Relaxed structures from a DFT study of SiMe4 adsorbed on bare Co(0001)

They can include metastable forms and reference structures, such as a clean host or a free molecule. Learned potentials proposed many of the starting structures, and made any amorphous part.

A slab (C4Co64H12Si, net moment 115.3 μB), relaxed in r2SCAN+rVV10 with the first 32 atoms held:
81
Lattice="9.8533 0 0 -4.9267 8.5332 0 0 0 27" pbc="T T F"
Co 0 1.422 5
Co 2.463 1.422 5
Co 4.927 1.422 5
Co 7.39 1.422 5
Co -1.232 3.555 5
Co 1.232 3.555 5
Co 3.695 3.555 5
Co 6.158 3.555 5
Co -2.463 5.689 5
Co 0 5.689 5
Co 2.463 5.689 5
Co 4.927 5.689 5
Co -3.695 7.822 5
Co -1.232 7.822 5
Co 1.232 7.822 5
Co 3.695 7.822 5
Co 1.232 0.711 7.001
Co 3.695 0.711 7.001
Co 6.158 0.711 7.001
Co 8.622 0.711 7.001
Co 0 2.844 7.001
Co 2.463 2.844 7.001
Co 4.927 2.844 7.001
Co 7.39 2.844 7.001
Co -1.232 4.978 7.001
Co 1.232 4.978 7.001
Co 3.695 4.978 7.001
Co 6.158 4.978 7.001
Co -2.463 7.111 7.001
Co 0 7.111 7.001
Co 2.463 7.111 7.001
Co 4.927 7.111 7.001
Co -0.042 1.446 9.066
Co 2.423 1.446 9.061
Co 4.885 1.446 9.061
Co 7.35 1.446 9.065
Co -1.272 3.578 9.065
Co 1.19 3.579 9.063
Co 3.654 3.579 9.062
Co 6.118 3.579 9.063
Co -2.504 5.713 9.061
Co -0.041 5.713 9.06
Co 2.423 5.712 9.062
Co 4.886 5.712 9.062
Co -3.735 7.845 9.061
Co -1.273 7.846 9.062
Co 1.19 7.845 9.06
Co 3.654 7.846 9.063
Co 1.202 0.729 10.985
Co 3.661 0.73 10.989
Co 6.12 0.728 10.985
Co 8.587 0.727 10.994
Co -0.03 2.867 10.993
Co 2.432 2.864 10.987
Co 4.89 2.864 10.988
Co 7.352 2.867 10.992
Co -1.266 5.002 10.984
Co 1.199 5 10.987
Co 3.661 4.997 10.99
Co 6.123 5 10.988
Co -2.496 7.131 10.989
Co -0.035 7.131 10.989
Co 2.428 7.128 10.988
Co 4.894 7.128 10.988
H 8.527 0.443 13.435
H 0.226 3.124 13.448
H 7.005 3.116 13.472
C 8.551 0.447 14.535
C 0.23 3.091 14.546
C 7.028 3.095 14.571
H 1.154 2.588 14.846
H 4.517 8.425 14.835
H 6.109 2.602 14.898
H 0.279 4.127 14.893
H 6.994 4.134 14.908
H 2.747 8.421 14.871
Si 8.559 2.205 15.18
C 8.576 2.188 17.053
H -0.393 1.673 17.435
H 7.696 1.676 17.451
H -1.272 3.202 17.457

A slab (C4Co64H12Si, net moment 115.3 μB), relaxed in r2SCAN+rVV10 with the first 32 atoms held:
81
Lattice="9.8533 0 0 -4.9267 8.5332 0 0 0 27" pbc="T T F"
Co 0 1.422 5
Co 2.463 1.422 5
Co 4.927 1.422 5
Co 7.39 1.422 5
Co -1.232 3.555 5
Co 1.232 3.555 5
Co 3.695 3.555 5
Co 6.158 3.555 5
Co -2.463 5.689 5
Co 0 5.689 5
Co 2.463 5.689 5
Co 4.927 5.689 5
Co -3.695 7.822 5
Co -1.232 7.822 5
Co 1.232 7.822 5
Co 3.695 7.822 5
Co 1.232 0.711 7.001
Co 3.695 0.711 7.001
Co 6.158 0.711 7.001
Co 8.622 0.711 7.001
Co 0 2.844 7.001
Co 2.463 2.844 7.001
Co 4.927 2.844 7.001
Co 7.39 2.844 7.001
Co -1.232 4.978 7.001
Co 1.232 4.978 7.001
Co 3.695 4.978 7.001
Co 6.158 4.978 7.001
Co -2.463 7.111 7.001
Co 0 7.111 7.001
Co 2.463 7.111 7.001
Co 4.927 7.111 7.001
Co -0.038 1.445 9.064
Co 2.424 1.443 9.069
Co 4.885 1.445 9.065
Co 7.35 1.446 9.06
Co -1.271 3.579 9.062
Co 1.192 3.58 9.06
Co 3.655 3.58 9.059
Co 6.119 3.579 9.061
Co -2.503 5.712 9.06
Co -0.04 5.712 9.06
Co 2.423 5.712 9.062
Co 4.887 5.712 9.06
Co -3.735 7.847 9.064
Co -1.272 7.847 9.065
Co 1.193 7.845 9.06
Co 3.655 7.845 9.06
Co 1.194 0.732 10.998
Co 3.667 0.732 11
Co 6.13 0.731 10.985
Co 8.585 0.73 10.986
Co -0.035 2.868 10.987
Co 2.431 2.871 10.984
Co 4.896 2.868 10.986
Co 7.357 2.865 10.99
Co -1.264 4.996 10.989
Co 1.2 4.997 10.989
Co 3.661 4.997 10.989
Co 6.125 4.996 10.989
Co -2.497 7.123 10.985
Co -0.03 7.126 10.983
Co 2.431 7.129 10.988
Co 4.891 7.126 10.984
H 4.042 0.45 13.302
H 0.838 0.512 13.37
H -2.52 6.506 13.681
C 3.996 0.73 14.366
C 0.938 0.772 14.435
H 3.996 1.822 14.416
H 0.967 1.863 14.502
H 4.923 0.366 14.818
C -2.483 6.671 14.766
H 0.024 0.425 14.925
H -1.591 6.162 15.139
H -3.358 6.177 15.196
Si -2.454 8.503 15.151
C 2.523 0.245 17.002
H 2.544 1.311 17.242
H -1.516 8.321 17.444
H -3.279 8.346 17.491

A slab (C4Co64H12Si, net moment 115.3 μB), relaxed in r2SCAN+rVV10 with the first 32 atoms held:
81
Lattice="9.8533 0 0 -4.9267 8.5332 0 0 0 27" pbc="T T F"
Co 0 1.422 5
Co 2.463 1.422 5
Co 4.927 1.422 5
Co 7.39 1.422 5
Co -1.232 3.555 5
Co 1.232 3.555 5
Co 3.695 3.555 5
Co 6.158 3.555 5
Co -2.463 5.689 5
Co 0 5.689 5
Co 2.463 5.689 5
Co 4.927 5.689 5
Co -3.695 7.822 5
Co -1.232 7.822 5
Co 1.232 7.822 5
Co 3.695 7.822 5
Co 1.232 0.711 7.001
Co 3.695 0.711 7.001
Co 6.158 0.711 7.001
Co 8.622 0.711 7.001
Co 0 2.844 7.001
Co 2.463 2.844 7.001
Co 4.927 2.844 7.001
Co 7.39 2.844 7.001
Co -1.232 4.978 7.001
Co 1.232 4.978 7.001
Co 3.695 4.978 7.001
Co 6.158 4.978 7.001
Co -2.463 7.111 7.001
Co 0 7.111 7.001
Co 2.463 7.111 7.001
Co 4.927 7.111 7.001
Co -0.038 1.447 9.06
Co 2.425 1.446 9.062
Co 4.889 1.445 9.065
Co 7.35 1.445 9.064
Co -1.27 3.58 9.06
Co 1.193 3.58 9.062
Co 3.656 3.579 9.062
Co 6.119 3.58 9.061
Co -2.502 5.713 9.062
Co -0.039 5.713 9.061
Co 2.424 5.713 9.063
Co 4.888 5.712 9.061
Co -3.733 7.846 9.061
Co -1.271 7.846 9.062
Co 1.193 7.847 9.067
Co 3.655 7.846 9.062
Co 1.203 0.732 10.988
Co 3.662 0.731 10.989
Co 6.125 0.734 10.999
Co 8.595 0.734 10.982
Co -0.031 2.868 10.987
Co 2.432 2.865 10.99
Co 4.893 2.867 10.988
Co 7.359 2.87 10.984
Co -1.264 4.999 10.989
Co 1.199 4.997 10.988
Co 3.664 4.996 10.989
Co 6.127 4.998 10.988
Co -2.494 7.13 10.989
Co -0.034 7.129 10.988
Co 2.433 7.128 10.991
Co 4.898 7.129 10.984
H 6.459 0.999 13.407
H -0.353 1.058 13.485
H 3.114 6.891 13.505
C 6.41 0.997 14.507
C -0.393 1.073 14.583
C 3.07 6.925 14.602
H 5.49 0.479 14.789
H 6.324 2.041 14.821
H 0.532 0.613 14.942
H -0.39 2.123 14.889
H 2.185 6.36 14.908
H 3.953 6.396 14.971
Si 7.941 0.166 15.199
C 7.9 0.209 17.07
H 7.87 1.237 17.44
H 2.095 8.223 17.461
H 3.859 8.263 17.494

A slab (C4Co64H12Si, net moment 115.2 μB), relaxed in r2SCAN+rVV10 with the first 32 atoms held:
81
Lattice="9.8533 0 0 -4.9267 8.5332 0 0 0 27" pbc="T T F"
Co 0 1.422 5
Co 2.463 1.422 5
Co 4.927 1.422 5
Co 7.39 1.422 5
Co -1.232 3.555 5
Co 1.232 3.555 5
Co 3.695 3.555 5
Co 6.158 3.555 5
Co -2.463 5.689 5
Co 0 5.689 5
Co 2.463 5.689 5
Co 4.927 5.689 5
Co -3.695 7.822 5
Co -1.232 7.822 5
Co 1.232 7.822 5
Co 3.695 7.822 5
Co 1.232 0.711 7.001
Co 3.695 0.711 7.001
Co 6.158 0.711 7.001
Co 8.622 0.711 7.001
Co 0 2.844 7.001
Co 2.463 2.844 7.001
Co 4.927 2.844 7.001
Co 7.39 2.844 7.001
Co -1.232 4.978 7.001
Co 1.232 4.978 7.001
Co 3.695 4.978 7.001
Co 6.158 4.978 7.001
Co -2.463 7.111 7.001
Co 0 7.111 7.001
Co 2.463 7.111 7.001
Co 4.927 7.111 7.001
Co -1.269 3.571 9.042
Co 3.659 3.574 9.042
Co -0.024 5.713 9.039
Co -0.045 1.434 9.069
Co 2.42 1.436 9.059
Co 4.901 1.432 9.054
Co 7.359 1.436 9.086
Co 1.2 3.577 9.051
Co 6.13 3.582 9.05
Co -2.496 5.716 9.076
Co 2.434 5.72 9.051
Co 4.893 5.716 9.074
Co -3.723 7.838 9.092
Co -1.27 7.837 9.058
Co 1.215 7.849 9.066
Co 3.699 7.852 9.127
Co 4.864 2.866 10.939
Co -1.214 4.979 10.94
Co 1.167 0.749 10.988
Co 3.657 0.722 10.967
Co 6.106 0.711 11.036
Co 2.426 2.849 10.979
Co -0.013 2.873 10.962
Co 7.364 2.884 10.995
Co 1.208 5.001 10.972
Co 3.639 4.978 10.969
Co 6.123 4.976 10.996
Co -2.466 7.13 11.039
Co -0.021 7.129 10.966
Co 2.465 7.111 11.003
Co 8.555 0.765 11.157
Co 4.964 7.076 11.16
C 7.309 1.608 12.717
C 6.157 6.268 12.709
H 7.08 2.716 12.805
H 6.375 5.149 12.775
H -2.709 6.759 12.931
H 6.345 1.107 12.981
Si 4.308 8.181 12.988
H 7.906 1.483 13.627
H 1.543 0.759 13.664
H 5.641 6.373 13.672
H 2.14 7.084 13.67
C 0.596 0.512 14.153
C 3.085 7.335 14.16
H 0.163 1.454 14.504
H 3.514 6.397 14.526
H 2.873 7.964 15.03
H -4.122 8.429 15.033

A slab (C4Co64H12Si, net moment 103.8 μB), relaxed in rev-vdW-DF2 with the first 32 atoms held:
81
Lattice="9.8918 0 0 -4.9459 8.5665 0 0 0 27.1053" pbc="T T F"
Co 0 1.428 5.019
Co 2.473 1.428 5.019
Co 4.946 1.428 5.019
Co 7.419 1.428 5.019
Co -1.237 3.569 5.019
Co 1.237 3.569 5.019
Co 3.709 3.569 5.019
Co 6.182 3.569 5.019
Co -2.473 5.711 5.019
Co 0 5.711 5.019
Co 2.473 5.711 5.019
Co 4.946 5.711 5.019
Co -3.709 7.853 5.019
Co -1.237 7.853 5.019
Co 1.237 7.853 5.019
Co 3.709 7.853 5.019
Co 1.237 0.714 7.028
Co 3.709 0.714 7.028
Co 6.182 0.714 7.028
Co 8.656 0.714 7.028
Co 0 2.855 7.028
Co 2.473 2.855 7.028
Co 4.946 2.855 7.028
Co 7.419 2.855 7.028
Co -1.237 4.997 7.028
Co 1.237 4.997 7.028
Co 3.709 4.997 7.028
Co 6.182 4.997 7.028
Co -2.473 7.139 7.028
Co 0 7.139 7.028
Co 2.473 7.139 7.028
Co 4.946 7.139 7.028
Co 0.011 1.421 9.07
Co 2.484 1.421 9.071
Co 4.957 1.421 9.069
Co 7.43 1.422 9.071
Co -1.226 3.563 9.07
Co 1.247 3.563 9.069
Co 3.721 3.563 9.069
Co 6.194 3.563 9.07
Co -2.462 5.705 9.07
Co 0.011 5.704 9.069
Co 2.484 5.705 9.069
Co 4.957 5.705 9.069
Co -3.698 7.846 9.072
Co -1.226 7.846 9.071
Co 1.248 7.846 9.069
Co 3.72 7.846 9.069
Co 1.242 0.711 11.016
Co 3.72 0.711 11.015
Co 6.192 0.709 11.013
Co 8.662 0.709 11.014
Co 0.008 2.853 11.014
Co 2.481 2.855 11.011
Co 4.954 2.853 11.013
Co 7.427 2.851 11.015
Co -1.227 4.991 11.013
Co 1.245 4.993 11.015
Co 3.717 4.993 11.015
Co 6.189 4.991 11.013
Co -2.465 7.131 11.017
Co 0.011 7.132 11.011
Co 2.481 7.133 11.015
Co 4.95 7.132 11.011
H 0.969 0.918 13.547
H 4.062 0.918 13.54
H -2.431 6.799 13.521
C 4.053 0.896 14.647
C -2.429 6.804 14.628
C 0.982 0.896 14.654
H 0.056 0.398 14.978
H 4.981 0.397 14.967
H 0.946 1.943 14.997
H 4.092 1.942 14.99
H -3.32 6.244 14.955
H -1.536 6.244 14.951
Si 2.519 0.005 15.277
C -2.421 8.556 17.159
H -1.532 8.038 17.549
H 2.527 1.012 17.564
H -3.309 8.041 17.555

A slab (C4Co64H12Si, net moment 105.9 μB), relaxed in vdW-DF2 with the first 32 atoms held:
81
Lattice="10.2031 0 0 -5.1016 8.8362 0 0 0 27.9585" pbc="T T F"
Co 0 1.472 5.178
Co 2.55 1.472 5.178
Co 5.102 1.472 5.178
Co 7.652 1.472 5.178
Co -1.276 3.681 5.178
Co 1.276 3.681 5.178
Co 3.826 3.681 5.178
Co 6.377 3.681 5.178
Co -2.55 5.891 5.178
Co 0 5.891 5.178
Co 2.55 5.891 5.178
Co 5.102 5.891 5.178
Co -3.826 8.1 5.178
Co -1.276 8.1 5.178
Co 1.276 8.1 5.178
Co 3.826 8.1 5.178
Co 1.276 0.736 7.249
Co 3.826 0.736 7.249
Co 6.377 0.736 7.249
Co 8.928 0.736 7.249
Co 0 2.945 7.249
Co 2.55 2.945 7.249
Co 5.102 2.945 7.249
Co 7.652 2.945 7.249
Co -1.276 5.155 7.249
Co 1.276 5.155 7.249
Co 3.826 5.155 7.249
Co 6.377 5.155 7.249
Co -2.55 7.363 7.249
Co 0 7.363 7.249
Co 2.55 7.363 7.249
Co 5.102 7.363 7.249
Co 0.013 1.465 9.359
Co 2.564 1.465 9.359
Co 5.115 1.465 9.359
Co 7.666 1.465 9.36
Co -1.262 3.674 9.36
Co 1.288 3.674 9.359
Co 3.84 3.674 9.359
Co 6.391 3.674 9.36
Co -2.537 5.883 9.359
Co 0.014 5.883 9.359
Co 2.564 5.883 9.36
Co 5.115 5.883 9.359
Co -3.813 8.092 9.359
Co -1.262 8.092 9.359
Co 1.289 8.092 9.359
Co 3.839 8.092 9.359
Co 1.284 0.732 11.359
Co 3.838 0.732 11.359
Co 6.389 0.73 11.36
Co 8.937 0.73 11.36
Co 0.01 2.941 11.36
Co 2.561 2.942 11.358
Co 5.112 2.941 11.36
Co 7.663 2.939 11.362
Co -1.264 5.147 11.36
Co 1.286 5.149 11.362
Co 3.836 5.148 11.362
Co 6.386 5.147 11.36
Co -2.541 7.355 11.359
Co 0.012 7.356 11.358
Co 2.561 7.357 11.362
Co 5.11 7.356 11.358
H 0.972 0.915 14.168
H 4.116 0.9 14.165
H -2.57 7.02 14.155
C 0.996 0.896 15.264
C 4.093 0.881 15.261
C -2.569 7.043 15.251
H 0.077 0.407 15.601
H 5.009 0.384 15.597
H 0.968 1.935 15.608
H 4.132 1.92 15.606
H -3.456 6.497 15.588
H -1.687 6.488 15.588
Si -2.561 8.828 15.893
C -2.559 8.82 17.789
H 2.547 1.002 18.19
H -3.445 8.313 18.184
H -1.679 8.305 18.183

The free adsorbate (C4H12Si), relaxed in rev-vdW-DF2:
17
C4H12Si
Si 0 0 0
C -0.858 -1.32 1.031
H -1.882 -1.504 0.671
H -0.925 -1.019 2.088
H -0.313 -2.275 0.99
C -0.974 1.607 0.102
H -1.046 1.965 1.141
H -0.497 2.402 -0.491
H -1.999 1.478 -0.278
C 1.741 0.278 0.659
H 1.722 0.611 1.708
H 2.271 1.046 0.075
H 2.337 -0.646 0.614
C 0.091 -0.565 -1.792
H -0.913 -0.739 -2.208
H 0.658 -1.504 -1.887
H 0.587 0.188 -2.424

The free adsorbate (C4H12Si), relaxed in vdW-DF2:
17
C4H12Si
Si 0 0 0
C -0.864 -1.33 1.039
H -1.882 -1.514 0.682
H -0.932 -1.032 2.089
H -0.323 -2.279 0.999
C -0.981 1.619 0.103
H -1.054 1.975 1.135
H -0.507 2.409 -0.486
H -2 1.491 -0.275
C 1.754 0.28 0.664
H 1.736 0.611 1.706
H 2.281 1.043 0.084
H 2.347 -0.638 0.619
C 0.092 -0.569 -1.806
H -0.906 -0.741 -2.219
H 0.654 -1.503 -1.9
H 0.585 0.178 -2.433
